Relaxed structures: Fm-3m NbC(100) on C2/m AlNbO4(110)

8 cells of NbC(100) on 2 of AlNbO4(110), with [01-1] along [1-10]; the film is strained by +1.7% and −3.7% in the plane and +0.5% along its normal. The learned potential PET-MAD placed the film on the substrate, for up to three pairs of terminations. DFT then relaxed up to 6 Å on each side of the interface, with the rest of the substrate held and the rest of the film rigid, and the same atoms of each slab alone.

The interface (24 Al, 48 C, 72 Nb and 96 O atoms), relaxed in r2SCAN+rVV10:
240
Lattice="6.338 0 0 -2.5544 12.3732 0 0 0 48" pbc="T T F"
O 3.994 6.161 7.243
O -0.452 12.348 7.243
O 3.838 2.087 7.598
O -0.608 8.274 7.598
O -0.446 4.483 7.715
O 1.446 10.669 7.715
Al 3.798 0.165 7.887
Al -0.648 6.352 7.887
O 5.607 0.463 8.001
O 1.16 6.65 8.001
Nb 5.616 2.739 8.165
Nb 1.17 8.925 8.165
O 1.046 2.178 8.614
O 2.938 8.364 8.614
Nb 2.882 6.098 8.696
Nb -1.564 12.285 8.696
O 2.7 4.307 8.951
O -1.747 10.494 8.951
Al 2.753 2.523 9.187
Al -1.693 8.71 9.187
O 2.998 0.585 9.484
O 4.89 6.772 9.484
O 4.809 2.817 9.813
O 0.363 9.004 9.813
O 0.851 0.338 10.745
O 2.743 6.524 10.745
O 2.631 2.526 11.091
O 4.523 8.712 11.091
Al 2.703 0.57 11.342
Al 4.595 6.756 11.342
O 4.781 4.952 11.596
O 0.335 11.138 11.596
Nb 4.639 3.178 11.732
Nb 0.193 9.364 11.732
O 4.465 0.881 11.874
O 0.019 7.067 11.874
O -0.02 2.6 12.254
O 1.872 8.786 12.254
Nb 6.158 0.302 12.423
Nb 1.712 6.489 12.423
O 1.577 4.705 12.55
O 3.469 10.892 12.55
Al 1.725 2.892 12.769
Al 3.617 9.078 12.769
O 1.836 0.944 12.989
O 3.728 7.13 12.989
O 3.573 3.113 13.324
O -0.873 9.3 13.324
O 6.104 0.693 14.343
O 1.658 6.879 14.343
O 1.504 2.862 14.678
O 3.396 9.049 14.678
Al 1.615 0.914 14.898
Al 3.507 7.101 14.898
O 3.654 5.287 15.117
O -0.792 11.474 15.117
Nb 3.519 3.504 15.245
Nb -0.927 9.69 15.245
O 3.36 1.206 15.414
O -1.087 7.393 15.414
O 5.206 2.94 15.824
O 0.759 9.126 15.824
Nb 5.046 0.642 15.993
Nb 0.6 6.829 15.993
O 0.465 5.045 16.121
O 2.357 11.232 16.121
Al 0.613 3.232 16.34
Al 2.504 9.418 16.34
O 0.724 1.284 16.56
O 2.616 7.471 16.56
O 2.461 3.453 16.894
O -1.985 9.64 16.894
O 4.992 1.033 17.913
O 0.546 7.219 17.913
O 0.391 3.202 18.248
O 2.283 9.389 18.248
Al 0.502 1.254 18.468
Al 2.394 7.441 18.468
O 2.542 5.627 18.687
O -1.904 11.814 18.687
Nb 2.407 3.844 18.815
Nb -2.039 10.03 18.815
O 2.247 1.546 18.984
O 4.139 7.733 18.984
O 4.093 3.28 19.394
O -0.353 9.466 19.394
Nb 3.934 0.982 19.563
Nb -0.512 7.169 19.563
O -0.647 5.386 19.691
O 1.245 11.572 19.691
Al -0.5 3.572 19.91
Al 1.392 9.758 19.91
O 5.949 1.624 20.13
O 1.503 7.811 20.13
O 1.349 3.793 20.464
O 3.241 9.98 20.464
O 3.88 1.373 21.483
O -0.566 7.559 21.483
O -0.721 3.542 21.818
O 1.171 9.729 21.818
Al 5.728 1.595 22.038
Al 1.282 7.781 22.038
O 1.43 5.967 22.257
O 3.321 12.154 22.257
Nb 1.295 4.184 22.385
Nb 3.186 10.371 22.385
O 1.137 1.892 22.578
O 3.029 8.075 22.563
O 2.985 3.62 22.95
O -1.456 9.807 22.958
Nb 2.828 1.343 23.168
O 4.579 5.744 23.235
Nb 4.713 7.527 23.16
O 0.141 11.931 23.262
Al 4.738 3.932 23.427
Al 0.292 10.11 23.44
O 4.828 1.982 23.691
O 0.401 8.153 23.707
O 2.124 10.295 24.006
O 0.249 4.17 24.052
O 2.754 1.668 25.142
O 4.669 7.884 25.107
O 4.484 3.903 25.274
O 0.074 10.081 25.32
Al 4.635 1.968 25.598
Al 0.18 8.151 25.592
O 4.94 0.195 25.679
O 0.397 6.367 25.81
Nb 2.146 10.802 25.914
Nb 0.095 4.603 25.983
O 0.025 2.301 26.218
O 1.85 8.53 26.376
O 3.827 10.177 26.416
O 3.203 6.116 26.5
O 1.778 3.978 26.648
Nb 1.68 1.677 26.824
Al 3.553 4.314 26.79
Nb 3.564 7.847 26.797
Al -0.744 10.49 26.853
O 3.807 2.464 27.248
O -1.14 12.219 27.23
O -0.873 8.659 27.343
O 5.176 4.884 27.431
O 1.056 10.988 27.431
C 3.3 7.233 29.145
C 6.087 1.027 29.41
Nb 4.533 2.483 29.444
C 3.11 4.117 29.446
C 3.412 10.3 29.429
C 2.93 0.996 29.477
Nb 4.861 5.615 29.511
C 0.134 7.165 29.501
Nb -1.351 8.738 29.512
Nb 1.848 11.782 29.518
Nb 1.419 2.595 29.63
C -0.002 4.109 29.555
Nb 1.661 5.681 29.623
Nb 1.763 8.743 29.622
C 0.209 10.255 29.585
Nb -1.315 11.874 29.567
Nb 2.957 1.018 31.73
Nb 6.083 1.004 31.721
C 4.599 2.537 31.663
C 1.444 2.555 31.731
Nb 3.155 4.112 31.735
C 1.618 5.657 31.695
C 4.781 5.651 31.686
Nb 0.058 7.178 31.75
Nb 3.326 7.214 31.707
C -1.406 8.747 31.707
C 1.759 8.733 31.697
Nb 3.436 10.289 31.722
C -1.277 11.849 31.712
C 1.892 11.821 31.68
Nb -0.099 4.076 31.77
Nb 0.203 10.281 31.763
Nb 1.448 2.554 33.947
Nb 4.609 2.551 33.939
Nb 1.602 5.641 33.921
Nb 4.771 5.635 33.925
Nb -1.415 8.739 33.936
Nb 1.75 8.742 33.917
Nb -1.272 11.831 33.932
Nb 1.896 11.823 33.928
C 2.951 1.003 33.986
C 6.115 1.002 33.984
C -0.057 4.098 34.002
C 3.103 4.095 33.987
C 0.095 7.187 33.992
C 3.261 7.191 33.955
C 0.243 10.282 34.005
C 3.408 10.283 33.985
Nb 2.952 1.004 36.214
Nb 6.121 1.004 36.214
C 1.445 2.55 36.214
C 4.614 2.55 36.214
Nb -0.063 4.097 36.214
Nb 3.106 4.097 36.214
C 1.598 5.644 36.214
C 4.767 5.644 36.214
Nb 0.091 7.19 36.214
Nb 3.26 7.19 36.214
C -1.417 8.737 36.214
C 1.752 8.737 36.214
Nb 0.244 10.284 36.214
Nb 3.413 10.284 36.214
C -1.263 11.83 36.214
C 1.906 11.83 36.214
Nb 1.444 2.549 38.414
Nb 4.613 2.549 38.414
Nb 1.598 5.642 38.414
Nb 4.767 5.642 38.414
Nb -1.418 8.736 38.414
Nb 1.751 8.736 38.414
Nb -1.264 11.829 38.414
Nb 1.905 11.829 38.414
C 2.954 1.003 38.474
C 6.123 1.003 38.474
C -0.062 4.097 38.474
C 3.107 4.097 38.474
C 0.092 7.19 38.474
C 3.261 7.19 38.474
C 0.246 10.283 38.474
C 3.415 10.283 38.474
Nb 2.955 1.006 40.549
Nb 6.124 1.006 40.549
Nb -0.061 4.099 40.549
Nb 3.109 4.099 40.549
Nb 0.093 7.192 40.549
Nb 3.262 7.192 40.549
Nb 0.247 10.286 40.549
Nb 3.416 10.286 40.549
C 1.447 2.551 40.776
C 4.616 2.551 40.776
C 1.601 5.645 40.776
C 4.77 5.645 40.776
C -1.414 8.738 40.776
C 1.755 8.738 40.776
C -1.261 11.831 40.776
C 1.908 11.831 40.776

The strained slab of Fm-3m NbC(100) alone (48 C and 48 Nb atoms), relaxed in r2SCAN+rVV10:
96
Lattice="6.338 0 0 -2.5544 12.3732 0 0 0 25.6" pbc="T T F"
C -0.205 0.998 7.134
C 2.964 0.998 7.134
C -0.051 4.092 7.134
C 3.118 4.092 7.134
C 0.102 7.185 7.134
C 3.272 7.185 7.134
C 0.256 10.278 7.134
C 3.425 10.278 7.134
Nb 1.457 2.546 7.328
Nb 4.626 2.546 7.328
Nb 1.611 5.639 7.328
Nb 4.78 5.639 7.328
Nb -1.405 8.732 7.328
Nb 1.764 8.732 7.328
Nb -1.251 11.825 7.328
Nb 1.918 11.825 7.328
C 1.457 2.545 9.408
C 4.626 2.545 9.408
C 1.611 5.639 9.408
C 4.779 5.639 9.408
C -1.405 8.732 9.408
C 1.764 8.732 9.408
C -1.251 11.825 9.408
C 1.918 11.825 9.408
Nb -0.205 0.999 9.476
Nb 2.964 0.999 9.476
Nb -0.051 4.092 9.476
Nb 3.118 4.092 9.476
Nb 0.103 7.185 9.476
Nb 3.272 7.185 9.476
Nb 0.256 10.278 9.476
Nb 3.425 10.278 9.476
C -0.204 0.999 11.707
C 2.965 0.999 11.707
Nb 1.457 2.546 11.651
Nb 4.626 2.546 11.651
C -0.051 4.092 11.707
C 3.118 4.092 11.707
Nb 1.611 5.639 11.651
Nb 4.78 5.639 11.651
C 0.103 7.185 11.707
C 3.272 7.185 11.707
Nb -1.405 8.732 11.651
Nb 1.764 8.732 11.651
C 0.257 10.279 11.707
C 3.426 10.279 11.707
Nb -1.251 11.825 11.651
Nb 1.918 11.825 11.651
Nb -0.204 0.999 13.931
Nb 2.965 0.999 13.931
C 1.457 2.546 13.931
C 4.626 2.546 13.931
Nb -0.051 4.092 13.931
Nb 3.119 4.092 13.931
C 1.611 5.639 13.931
C 4.78 5.639 13.931
Nb 0.103 7.186 13.931
Nb 3.272 7.186 13.931
C -1.405 8.732 13.931
C 1.764 8.732 13.931
Nb 0.257 10.279 13.931
Nb 3.426 10.279 13.931
C -1.251 11.825 13.931
C 1.918 11.825 13.931
Nb 1.456 2.544 16.131
Nb 4.625 2.544 16.131
Nb 1.61 5.638 16.131
Nb 4.779 5.638 16.131
Nb -1.405 8.731 16.131
Nb 1.764 8.731 16.131
Nb -1.252 11.824 16.131
Nb 1.917 11.824 16.131
C -0.203 0.999 16.191
C 2.966 0.999 16.191
C -0.049 4.092 16.191
C 3.12 4.092 16.191
C 0.105 7.185 16.191
C 3.274 7.185 16.191
C 0.258 10.278 16.191
C 3.427 10.278 16.191
Nb -0.202 1.001 18.266
Nb 2.967 1.001 18.266
Nb -0.048 4.094 18.266
Nb 3.121 4.094 18.266
Nb 0.106 7.188 18.266
Nb 3.275 7.188 18.266
Nb 0.259 10.281 18.266
Nb 3.428 10.281 18.266
C 1.46 2.547 18.493
C 4.629 2.547 18.493
C 1.613 5.64 18.493
C 4.782 5.64 18.493
C -1.402 8.733 18.493
C 1.767 8.733 18.493
C -1.248 11.826 18.493
C 1.921 11.826 18.493
